Relaxed structures: amorphous Ta0.9Zr0.1O1.49N0.64 on 4H-SiC

The learned potential PET-MAD made the insulator by melting and quenching. DFT then relaxed each cell, the stacks only partly.

A periodic stack with two interfaces, and hydrogen caps where the channel is cut (C120H24N23O51Si120Ta27Zr3), relaxed in r2SCAN:
368
Lattice="9.2284 5.328 0 -9.2284 5.328 0 0 0 43.2982" pbc="T T T"
Si -0.005 0.054 0.026
Si -4.645 2.715 0.034
Si 1.529 2.66 0.002
Si -3.073 5.361 0.018
Si -6.147 5.363 0.061
Si 1.519 8.034 0.064
C 1.532 4.469 0.546
C -3.067 1.829 0.573
C -7.693 4.475 0.639
C -1.54 4.469 0.627
C 4.594 4.48 0.564
C 7.679 4.47 0.603
C 0 7.127 0.638
C -3.064 7.154 0.602
C 0.013 1.796 0.691
C 3.072 1.807 0.654
C -4.607 4.475 0.651
C 3.058 7.149 0.671
Si -3.071 1.787 2.494
Si 0.003 1.776 2.536
Si 3.074 1.78 2.525
Si -7.69 4.447 2.526
Si -4.61 4.444 2.528
Si -1.539 4.443 2.512
Si 1.536 4.445 2.486
Si 4.608 4.445 2.492
Si 7.686 4.442 2.505
Si -3.071 7.114 2.501
Si -0.001 7.104 2.52
Si 3.071 7.11 2.534
C -1.538 0.888 3.142
C 1.538 0.888 3.142
C -6.152 3.552 3.142
C -3.076 3.552 3.142
C 0 3.552 3.142
C 3.076 3.552 3.142
C 6.152 3.552 3.142
C -4.614 6.216 3.142
C -1.538 6.216 3.142
C 1.538 6.216 3.142
C 4.614 6.216 3.142
C 0 8.88 3.142
Si -1.538 0.888 5.036
Si 1.538 0.888 5.036
Si -6.152 3.552 5.036
Si -3.076 3.552 5.036
Si 0 3.552 5.036
Si 3.076 3.552 5.036
Si 6.152 3.552 5.036
Si -4.614 6.216 5.036
Si -1.538 6.216 5.036
Si 1.538 6.216 5.036
Si 4.614 6.216 5.036
Si 0 8.88 5.036
C -3.076 1.776 5.666
C 0 1.776 5.666
C 3.076 1.776 5.666
C -7.69 4.44 5.666
C -4.614 4.44 5.666
C -1.538 4.44 5.666
C 1.538 4.44 5.666
C 4.614 4.44 5.666
C 7.69 4.44 5.666
C -3.076 7.104 5.666
C 0 7.104 5.666
C 3.076 7.104 5.666
Si -3.076 1.776 7.554
Si 0 1.776 7.554
Si 3.076 1.776 7.554
Si -7.69 4.44 7.554
Si -4.614 4.44 7.554
Si -1.538 4.44 7.554
Si 1.538 4.44 7.554
Si 4.614 4.44 7.554
Si 7.69 4.44 7.554
Si -3.076 7.104 7.554
Si 0 7.104 7.554
Si 3.076 7.104 7.554
C 0 0 8.178
C -4.614 2.664 8.178
C -1.538 2.664 8.178
C 1.538 2.664 8.178
C 4.614 2.664 8.178
C -6.152 5.328 8.178
C -3.076 5.328 8.178
C 0 5.328 8.178
C 3.076 5.328 8.178
C 6.152 5.328 8.178
C -1.538 7.992 8.178
C 1.538 7.992 8.178
Si 0 0 10.071
Si -4.614 2.664 10.071
Si -1.538 2.664 10.071
Si 1.538 2.664 10.071
Si 4.614 2.664 10.071
Si -6.152 5.328 10.071
Si -3.076 5.328 10.071
Si 0 5.328 10.071
Si 3.076 5.328 10.071
Si 6.152 5.328 10.071
Si -1.538 7.992 10.071
Si 1.538 7.992 10.071
C -3.076 1.776 10.702
C 0 1.776 10.702
C 3.076 1.776 10.702
C -7.69 4.44 10.702
C -4.614 4.44 10.702
C -1.538 4.44 10.702
C 1.538 4.44 10.702
C 4.614 4.44 10.702
C 7.69 4.44 10.702
C -3.076 7.104 10.702
C 0 7.104 10.702
C 3.076 7.104 10.702
H -3.076 1.776 11.772
H 0 1.776 11.772
H 3.076 1.776 11.772
H -7.69 4.44 11.772
H -4.614 4.44 11.772
H -1.538 4.44 11.772
H 1.538 4.44 11.772
H 4.614 4.44 11.772
H 7.69 4.44 11.772
H -3.076 7.104 11.772
H 0 7.104 11.772
H 3.076 7.104 11.772
H -3.076 1.776 15.632
H 0 1.776 15.632
H 3.076 1.776 15.632
H -7.69 4.44 15.632
H -4.614 4.44 15.632
H -1.538 4.44 15.632
H 1.538 4.44 15.632
H 4.614 4.44 15.632
H 7.69 4.44 15.632
H -3.076 7.104 15.632
H 0 7.104 15.632
H 3.076 7.104 15.632
C -3.076 1.776 16.702
C 0 1.776 16.702
C 3.076 1.776 16.702
C -7.69 4.44 16.702
C -4.614 4.44 16.702
C -1.538 4.44 16.702
C 1.538 4.44 16.702
C 4.614 4.44 16.702
C 7.69 4.44 16.702
C -3.076 7.104 16.702
C 0 7.104 16.702
C 3.076 7.104 16.702
Si 0 0 17.333
Si -4.614 2.664 17.333
Si -1.538 2.664 17.333
Si 1.538 2.664 17.333
Si 4.614 2.664 17.333
Si -6.152 5.328 17.333
Si -3.076 5.328 17.333
Si 0 5.328 17.333
Si 3.076 5.328 17.333
Si 6.152 5.328 17.333
Si -1.538 7.992 17.333
Si 1.538 7.992 17.333
C 0 0 19.227
C -4.614 2.664 19.227
C -1.538 2.664 19.227
C 1.538 2.664 19.227
C 4.614 2.664 19.227
C -6.152 5.328 19.227
C -3.076 5.328 19.227
C 0 5.328 19.227
C 3.076 5.328 19.227
C 6.152 5.328 19.227
C -1.538 7.992 19.227
C 1.538 7.992 19.227
Si -3.076 1.776 19.85
Si 0 1.776 19.85
Si 3.076 1.776 19.85
Si -7.69 4.44 19.85
Si -4.614 4.44 19.85
Si -1.538 4.44 19.85
Si 1.538 4.44 19.85
Si 4.614 4.44 19.85
Si 7.69 4.44 19.85
Si -3.076 7.104 19.85
Si 0 7.104 19.85
Si 3.076 7.104 19.85
C -3.076 1.776 21.738
C 0 1.776 21.738
C 3.076 1.776 21.738
C -7.69 4.44 21.738
C -4.614 4.44 21.738
C -1.538 4.44 21.738
C 1.538 4.44 21.738
C 4.614 4.44 21.738
C 7.69 4.44 21.738
C -3.076 7.104 21.738
C 0 7.104 21.738
C 3.076 7.104 21.738
Si -1.538 0.888 22.369
Si 1.538 0.888 22.369
Si -6.152 3.552 22.369
Si -3.076 3.552 22.369
Si 0 3.552 22.369
Si 3.076 3.552 22.369
Si 6.152 3.552 22.369
Si -4.614 6.216 22.369
Si -1.538 6.216 22.369
Si 1.538 6.216 22.369
Si 4.614 6.216 22.369
Si 0 8.88 22.369
C -1.538 0.888 24.262
C 1.538 0.888 24.262
C -6.152 3.552 24.262
C -3.076 3.552 24.262
C 0 3.552 24.262
C 3.076 3.552 24.262
C 6.152 3.552 24.262
C -4.614 6.216 24.262
C -1.538 6.216 24.262
C 1.538 6.216 24.262
C 4.614 6.216 24.262
C 0 8.88 24.262
Si -0.003 1.771 24.883
Si -4.604 4.435 24.902
Si -1.537 4.43 24.905
Si 1.534 4.435 24.907
Si 4.606 4.436 24.89
Si -6.147 7.099 24.895
Si -3.073 7.098 24.889
Si 0.004 7.101 24.897
Si 3.074 7.086 24.924
Si 6.145 7.1 24.876
Si -1.536 9.757 24.863
Si 1.539 9.762 24.875
C 6.135 7.069 26.744
C -1.526 9.727 26.72
C 1.548 9.741 26.743
C -0.009 1.736 26.767
C -4.589 4.412 26.809
C -1.532 4.393 26.808
C 1.516 4.398 26.801
C 4.598 4.408 26.765
C -6.136 7.075 26.797
C -3.065 7.07 26.774
C 0.013 7.08 26.792
C 3.067 7.041 26.861
Si 6.164 5.273 27.316
Si -0.001 10.617 27.328
Si -1.554 2.593 27.395
Si 1.525 2.606 27.391
Si -6.148 5.29 27.37
Si -3.042 5.308 27.435
Si -0.004 5.303 27.426
Si 4.613 7.948 27.417
Si -4.588 7.971 27.384
Si -1.532 7.966 27.392
Si 1.544 7.976 27.414
Si 3.05 5.217 27.518
O -1.708 2.4 29.016
O 1.519 2.498 29.006
O -6.122 5.12 29
N 6.209 5.208 29.014
O -4.457 8.068 29.027
O -0.019 10.46 28.968
O 2.941 4.905 29.131
O -2.844 5.418 29.089
O -0.119 5.414 29.072
N -1.499 7.983 29.141
O 1.537 8.14 29.078
N 4.613 7.936 29.184
Ta 6.075 6.923 30.045
Ta -0.052 8.994 30.148
Ta -5.888 3.716 30.286
Ta 5.924 3.683 30.293
Ta -1.493 6.063 30.306
Zr 2.241 3.516 30.503
O 1.513 9.599 31.243
O -1.434 9.548 31.322
O -4.742 4.677 31.363
N 5.585 5.442 31.422
N -2.755 7.266 31.425
O -0.115 7.287 31.436
O -2.545 2.539 31.54
O 3.036 7.529 31.454
O 0.431 2.588 31.625
N 4.128 3.24 31.575
O 1.445 5.009 31.555
O -1.36 4.82 31.723
O -6.655 6.397 32.196
Zr -4.66 6.517 32.244
Ta -1.008 3.099 32.55
Ta 2.047 6.406 32.571
Ta 4.771 4.583 32.86
Ta -1.507 8.042 32.955
Ta -7.654 5.037 33.11
O 0.006 9.215 33.515
N 3.421 5.676 33.572
O -1.651 1.584 33.732
N -3.142 8.793 33.88
N -6.423 3.956 34.099
N -1.73 6.565 34.175
N -4.684 6.251 34.292
N 1.044 6.761 34.318
O 1.004 1 34.378
O -3.38 3.479 34.412
N -0.2 3.814 34.391
Ta -0.326 5.615 35.063
Ta -2.546 1.941 35.346
Ta -4.556 4.638 35.32
Ta -3.457 7.438 35.422
Ta 1.856 8.173 35.435
Ta 0.606 2.266 35.688
O 5.403 5.885 35.658
O 1.764 3.701 36.339
O -3.314 5.563 36.348
N -1.027 1.905 36.484
O -1.904 7.928 36.501
O -6.055 4.354 36.64
N 2.684 6.961 36.726
O 0.644 8.651 36.753
N 4.684 2.719 36.918
O -0.017 5.841 36.934
O 1.913 1.287 37.014
N -3.714 2.79 37.008
Ta 4.434 6.285 37.299
Ta 2.788 3.052 37.792
Ta 1.007 7.052 38.036
O 3.454 4.753 38.143
O 5.921 5.08 38.071
Zr -2.705 8.444 38.14
Ta -6.641 5.102 38.322
Ta -3.337 3.391 38.764
O 1.126 2.994 39.085
O -5.954 6.856 39.138
N -4.833 4.612 39.169
O -1.869 4.693 39.168
O -0.577 7.392 39.195
N 1.89 8.693 39.229
O -8.406 5.617 39.293
N 4.704 7.011 39.301
N -1.754 1.986 39.427
O 1.845 6.134 39.416
O -3.172 7.066 39.549
O -1.561 9.682 39.529
Ta 6.392 5.879 39.827
Ta 0.19 1.966 40.342
Ta -1.58 6.05 40.429
Ta 0.162 9.273 40.385
Ta 3.034 7.305 40.479
Ta -4.702 6.232 40.584
N 0.053 0.068 41.606
O 6.114 5.449 41.65
N -3.092 5.495 41.584
O -0.23 5.458 41.632
O 3.026 5.752 41.644
O -1.288 8.008 41.605
O 1.484 2.508 41.671
O -1.126 2.731 41.702
O -6.002 5.414 41.718
O -4.715 7.854 41.658
O 1.471 8.113 41.674
O 4.318 8.093 41.71
Si -1.465 2.7 43.285
Si 4.595 2.686 43.293
Si -0.026 5.362 43.282
Si 3.059 5.414 43.262
Si 6.145 5.375 43.29
Si -1.508 8.031 43.259

A periodic stack with two interfaces, and hydrogen caps where the channel is cut (C120H24N23O51Si120Ta27Zr3), relaxed in r2SCAN:
368
Lattice="9.2284 5.328 0 -9.2284 5.328 0 0 0 43.4804" pbc="T T T"
Si 3.036 5.316 0.014
Si 4.646 7.956 -0.002
Si -1.486 2.653 0.113
Si 1.569 2.653 0.059
Si -0.012 5.313 0.103
C -7.685 4.439 0.622
C -4.606 4.418 0.577
C 4.614 4.458 0.615
C -6.116 7.083 0.589
C -3.096 7.076 0.567
C 3.083 7.112 0.588
C 6.178 7.083 0.617
C -1.518 9.771 0.611
C 0.032 1.768 0.662
C -1.545 4.432 0.668
C 1.524 4.419 0.686
C 0.003 7.1 0.65
Si 0.007 1.771 2.537
Si -4.614 4.438 2.5
Si -1.542 4.442 2.542
Si 1.537 4.434 2.542
Si 4.616 4.443 2.501
Si -6.14 7.098 2.501
Si -3.085 7.096 2.488
Si 0.001 7.109 2.523
Si 3.079 7.107 2.502
Si 6.154 7.093 2.516
Si -1.532 9.77 2.498
Si 1.536 9.765 2.51
C -1.538 0.888 3.142
C 1.538 0.888 3.142
C -6.152 3.552 3.142
C -3.076 3.552 3.142
C 0 3.552 3.142
C 3.076 3.552 3.142
C 6.152 3.552 3.142
C -4.614 6.216 3.142
C -1.538 6.216 3.142
C 1.538 6.216 3.142
C 4.614 6.216 3.142
C 0 8.88 3.142
Si -1.538 0.888 5.036
Si 1.538 0.888 5.036
Si -6.152 3.552 5.036
Si -3.076 3.552 5.036
Si 0 3.552 5.036
Si 3.076 3.552 5.036
Si 6.152 3.552 5.036
Si -4.614 6.216 5.036
Si -1.538 6.216 5.036
Si 1.538 6.216 5.036
Si 4.614 6.216 5.036
Si 0 8.88 5.036
C -3.076 1.776 5.666
C 0 1.776 5.666
C 3.076 1.776 5.666
C -7.69 4.44 5.666
C -4.614 4.44 5.666
C -1.538 4.44 5.666
C 1.538 4.44 5.666
C 4.614 4.44 5.666
C 7.69 4.44 5.666
C -3.076 7.104 5.666
C 0 7.104 5.666
C 3.076 7.104 5.666
Si -3.076 1.776 7.554
Si 0 1.776 7.554
Si 3.076 1.776 7.554
Si -7.69 4.44 7.554
Si -4.614 4.44 7.554
Si -1.538 4.44 7.554
Si 1.538 4.44 7.554
Si 4.614 4.44 7.554
Si 7.69 4.44 7.554
Si -3.076 7.104 7.554
Si 0 7.104 7.554
Si 3.076 7.104 7.554
C 0 0 8.178
C -4.614 2.664 8.178
C -1.538 2.664 8.178
C 1.538 2.664 8.178
C 4.614 2.664 8.178
C -6.152 5.328 8.178
C -3.076 5.328 8.178
C 0 5.328 8.178
C 3.076 5.328 8.178
C 6.152 5.328 8.178
C -1.538 7.992 8.178
C 1.538 7.992 8.178
Si 0 0 10.071
Si -4.614 2.664 10.071
Si -1.538 2.664 10.071
Si 1.538 2.664 10.071
Si 4.614 2.664 10.071
Si -6.152 5.328 10.071
Si -3.076 5.328 10.071
Si 0 5.328 10.071
Si 3.076 5.328 10.071
Si 6.152 5.328 10.071
Si -1.538 7.992 10.071
Si 1.538 7.992 10.071
C -3.076 1.776 10.702
C 0 1.776 10.702
C 3.076 1.776 10.702
C -7.69 4.44 10.702
C -4.614 4.44 10.702
C -1.538 4.44 10.702
C 1.538 4.44 10.702
C 4.614 4.44 10.702
C 7.69 4.44 10.702
C -3.076 7.104 10.702
C 0 7.104 10.702
C 3.076 7.104 10.702
H -3.076 1.776 11.772
H 0 1.776 11.772
H 3.076 1.776 11.772
H -7.69 4.44 11.772
H -4.614 4.44 11.772
H -1.538 4.44 11.772
H 1.538 4.44 11.772
H 4.614 4.44 11.772
H 7.69 4.44 11.772
H -3.076 7.104 11.772
H 0 7.104 11.772
H 3.076 7.104 11.772
H -3.076 1.776 15.632
H 0 1.776 15.632
H 3.076 1.776 15.632
H -7.69 4.44 15.632
H -4.614 4.44 15.632
H -1.538 4.44 15.632
H 1.538 4.44 15.632
H 4.614 4.44 15.632
H 7.69 4.44 15.632
H -3.076 7.104 15.632
H 0 7.104 15.632
H 3.076 7.104 15.632
C -3.076 1.776 16.702
C 0 1.776 16.702
C 3.076 1.776 16.702
C -7.69 4.44 16.702
C -4.614 4.44 16.702
C -1.538 4.44 16.702
C 1.538 4.44 16.702
C 4.614 4.44 16.702
C 7.69 4.44 16.702
C -3.076 7.104 16.702
C 0 7.104 16.702
C 3.076 7.104 16.702
Si 0 0 17.333
Si -4.614 2.664 17.333
Si -1.538 2.664 17.333
Si 1.538 2.664 17.333
Si 4.614 2.664 17.333
Si -6.152 5.328 17.333
Si -3.076 5.328 17.333
Si 0 5.328 17.333
Si 3.076 5.328 17.333
Si 6.152 5.328 17.333
Si -1.538 7.992 17.333
Si 1.538 7.992 17.333
C 0 0 19.227
C -4.614 2.664 19.227
C -1.538 2.664 19.227
C 1.538 2.664 19.227
C 4.614 2.664 19.227
C -6.152 5.328 19.227
C -3.076 5.328 19.227
C 0 5.328 19.227
C 3.076 5.328 19.227
C 6.152 5.328 19.227
C -1.538 7.992 19.227
C 1.538 7.992 19.227
Si -3.076 1.776 19.85
Si 0 1.776 19.85
Si 3.076 1.776 19.85
Si -7.69 4.44 19.85
Si -4.614 4.44 19.85
Si -1.538 4.44 19.85
Si 1.538 4.44 19.85
Si 4.614 4.44 19.85
Si 7.69 4.44 19.85
Si -3.076 7.104 19.85
Si 0 7.104 19.85
Si 3.076 7.104 19.85
C -3.076 1.776 21.738
C 0 1.776 21.738
C 3.076 1.776 21.738
C -7.69 4.44 21.738
C -4.614 4.44 21.738
C -1.538 4.44 21.738
C 1.538 4.44 21.738
C 4.614 4.44 21.738
C 7.69 4.44 21.738
C -3.076 7.104 21.738
C 0 7.104 21.738
C 3.076 7.104 21.738
Si -1.538 0.888 22.369
Si 1.538 0.888 22.369
Si -6.152 3.552 22.369
Si -3.076 3.552 22.369
Si 0 3.552 22.369
Si 3.076 3.552 22.369
Si 6.152 3.552 22.369
Si -4.614 6.216 22.369
Si -1.538 6.216 22.369
Si 1.538 6.216 22.369
Si 4.614 6.216 22.369
Si 0 8.88 22.369
C -1.538 0.888 24.262
C 1.538 0.888 24.262
C -6.152 3.552 24.262
C -3.076 3.552 24.262
C 0 3.552 24.262
C 3.076 3.552 24.262
C 6.152 3.552 24.262
C -4.614 6.216 24.262
C -1.538 6.216 24.262
C 1.538 6.216 24.262
C 4.614 6.216 24.262
C 0 8.88 24.262
Si 0.001 1.774 24.888
Si -7.685 4.436 24.902
Si -4.618 4.438 24.907
Si -1.547 4.438 24.881
Si 1.542 4.45 24.884
Si 4.617 4.446 24.875
Si 7.694 4.446 24.912
Si -6.159 7.097 24.873
Si -3.08 7.098 24.901
Si -0.011 7.104 24.877
Si 3.079 7.109 24.9
Si 6.148 7.101 24.914
C 3.043 1.768 26.742
C -1.564 4.431 26.749
C 4.619 4.455 26.738
C -0.039 7.101 26.748
C 0.007 1.78 26.764
C -4.631 4.446 26.809
C 1.546 4.479 26.788
C 7.708 4.462 26.84
C -3.106 7.098 26.804
C 3.072 7.126 26.795
C 6.138 7.097 26.817
C 1.549 9.751 26.799
Si 1.528 2.69 27.342
Si 4.554 2.677 27.343
Si -0.043 5.321 27.317
Si -1.531 2.651 27.428
Si -6.162 5.342 27.425
Si -3.092 5.301 27.437
Si 6.148 5.321 27.427
Si -9.175 5.352 27.428
Si 3.114 5.368 27.383
Si -1.568 7.998 27.411
Si 1.502 7.962 27.41
Si -4.621 2.681 27.474
O 1.605 2.825 28.977
N 4.392 2.822 29.034
O -0.205 5.34 28.986
O -8.905 5.428 29.048
O 1.307 7.787 29.01
N -1.447 2.706 29.098
O -3.135 5.158 29.092
O 6.042 5.205 29.116
O -6.141 5.433 29.1
O 3.309 5.406 29.057
N -1.667 7.975 29.159
N 4.602 7.964 29.22
Ta -0.197 6.999 30.119
Ta 4.78 6.408 30.236
Ta -3.354 8.425 30.169
Ta 2.765 3.672 30.311
Ta -1.395 4.075 30.33
Zr -4.649 4.855 30.579
Ta -7.811 5.864 30.569
O 4.494 4.282 31.133
N 1.567 5.01 31.062
O -3.807 6.835 31.137
O 2.334 2.078 31.273
O -3.108 3.714 31.34
N -1.274 6.003 31.322
O -6.676 4.648 31.427
O 0.803 7.699 31.622
O -0.019 0.247 31.722
N 3.652 6.823 31.792
O -2.158 8.861 31.828
N -0.661 3.263 31.896
N 6.311 6.319 31.967
Ta 1.854 6.309 32.343
O -4.636 5.127 32.691
Ta 7.604 5.061 32.761
Zr -2.5 6.619 32.871
Ta -2.108 3.071 33.02
Ta 4.79 5.995 33.318
O 3.124 4.819 33.424
Ta -6.104 4.729 33.748
O -1.111 7.636 33.932
O 2.086 8.466 33.86
O -7.204 6.211 33.964
O -1.138 1.752 34.135
N -4.088 2.404 34.057
N -2.216 4.781 34.088
N 6.159 4.753 34.196
O 1.057 6.005 34.284
O -0.291 10.183 34.302
O -3.741 6.933 34.616
Zr 0.327 8.333 34.944
Ta 2.151 4.743 35.123
Ta 0.467 1.246 35.159
O 1.345 3.062 35.157
O 4.024 5.783 35.432
N -5.151 4.487 35.502
Ta -3.257 5.458 35.582
Ta 4.696 7.733 35.909
Ta 5.777 4.574 36.084
N -7.993 5.111 36.32
O -2.958 3.54 36.545
O 4.435 3.385 36.738
O -1.942 9.03 36.703
O -0.534 1.934 36.791
O 0.209 7.551 36.825
N 2.976 7.928 36.832
O 1.829 5.305 36.897
O -2.224 6.284 36.958
N 5.937 6.338 37.059
Ta -6.522 4.571 37.289
O -5.193 5.926 37.63
Ta -2.099 2.3 37.728
Ta 1.707 6.881 37.967
Ta -1.404 7.675 38.174
Ta -4.701 7.613 38.415
O 2.057 8.83 38.944
O -3.361 3.459 39.075
N 0.067 6.824 39.243
N -3.043 7.318 39.256
O -1.433 9.279 39.302
O 4.55 4.159 39.398
O 2.489 5.892 39.427
N -7.991 5.99 39.4
O -1.414 2.12 39.588
O 3.297 2.043 39.753
O 1.164 3.616 39.777
Ta 0.355 1.893 40.462
Ta 2.968 3.875 40.489
Ta -7.652 4.568 40.676
Ta -2.776 8.927 40.672
Ta 1.114 6.325 40.849
Ta -2.907 3.324 40.852
N 0.202 0.189 41.722
N 1.429 8.014 41.708
O -4.346 2.6 41.795
O 4.587 2.972 41.774
O -2.99 4.97 41.776
O -6.204 5.123 41.781
O 6.206 5.234 41.782
N 2.753 5.277 41.818
N -1.696 8.033 41.806
O 1.652 2.614 41.898
O -1.384 2.678 41.927
O -0.07 5.341 41.937
Si 0.019 0.014 43.447
Si 4.616 2.706 43.413
Si -6.148 5.297 43.447
Si -3.059 5.288 43.446
Si 6.173 5.304 43.429
Si -1.54 7.981 43.473
Si 1.521 7.999 43.467
